Relaxed crystal structures

Ba3Er4O9 (R3), relaxed in r2SCAN:
{"group": "R3", "cell": {"a": 6.04, "c": 25.104}, "sites": [["Ba", "3a", 0, 0, 0.084], ["Ba", "3a", 0, 0, 0.9211], ["Ba", "3a", 0, 0, 0.5059], ["Er", "3a", 0, 0, 0.3451], ["Er", "3a", 0, 0, 0.6587], ["Er", "3a", 0, 0, 0.2203], ["Er", "3a", 0, 0, 0.7837], ["O", "9b", 0.4401, 0.423, 0.0559], ["O", "9b", 0.562, 0.5764, 0.9462], ["O", "9b", 0.3349, 0.2167, 0.1691]]}

Ba3Er4O9 (R3), relaxed in PBEsol:
{"group": "R3", "cell": {"a": 6, "c": 24.976}, "sites": [["Ba", "3a", 0, 0, 0.084], ["Ba", "3a", 0, 0, 0.9207], ["Ba", "3a", 0, 0, 0.5085], ["Er", "3a", 0, 0, 0.3445], ["Er", "3a", 0, 0, 0.6584], ["Er", "3a", 0, 0, 0.2198], ["Er", "3a", 0, 0, 0.7831], ["O", "9b", 0.435, 0.4161, 0.0549], ["O", "9b", 0.564, 0.5786, 0.9455], ["O", "9b", 0.336, 0.2241, 0.1689]]}

Sr3Er4O9 (R3), relaxed in r2SCAN:
{"group": "R3", "cell": {"a": 5.899, "c": 24.936}, "sites": [["Sr", "3a", 0, 0, 0.086], ["Sr", "3a", 0, 0, 0.915], ["Sr", "3a", 0, 0, 0.5188], ["Er", "3a", 0, 0, 0.343], ["Er", "3a", 0, 0, 0.656], ["Er", "3a", 0, 0, 0.2171], ["Er", "3a", 0, 0, 0.781], ["O", "9b", 0.4045, 0.3819, 0.0504], ["O", "9b", 0.5877, 0.5997, 0.9415], ["O", "9b", 0.3391, 0.2564, 0.1671]]}

Ba3Er4O9 (R32), relaxed in r2SCAN:
{"group": "R32", "cell": {"a": 6.041, "c": 25.123}, "sites": [["Ba", "6c", 0, 0, 0.0822], ["Ba", "3b", 0, 0, 0.5], ["Er", "6c", 0, 0, 0.3432], ["Er", "6c", 0, 0, 0.2181], ["O", "18f", 0.4536, 0.4407, 0.0563], ["O", "9e", 0.4435, 0, 0.5]]}

ErGaO3 (Cmcm), relaxed in r2SCAN:
{"group": "Cmcm", "cell": {"a": 3.06, "b": 9.725, "c": 7.108}, "sites": [["Er", "4c", 0, 0.2549, 0.25], ["Ga", "4a", 0, 0, 0], ["O", "4c", 0, 0.922, 0.25], ["O", "8f", 0, 0.6366, 0.4436]]}

K3ErO3 (C2/m), relaxed in r2SCAN:
{"group": "C2/m", "cell": {"a": 7.371, "b": 11.815, "c": 6.826, "beta": 97.46}, "sites": [["K", "4g", 0, 0.2554, 0], ["K", "4h", 0, 0.2041, 0.5], ["K", "4i", 0.6367, 0, 0.3677], ["Er", "4i", 0.1855, 0, 0.1444], ["O", "4i", 0.0997, 0, 0.8283], ["O", "8j", 0.3184, 0.1427, 0.2675]]}
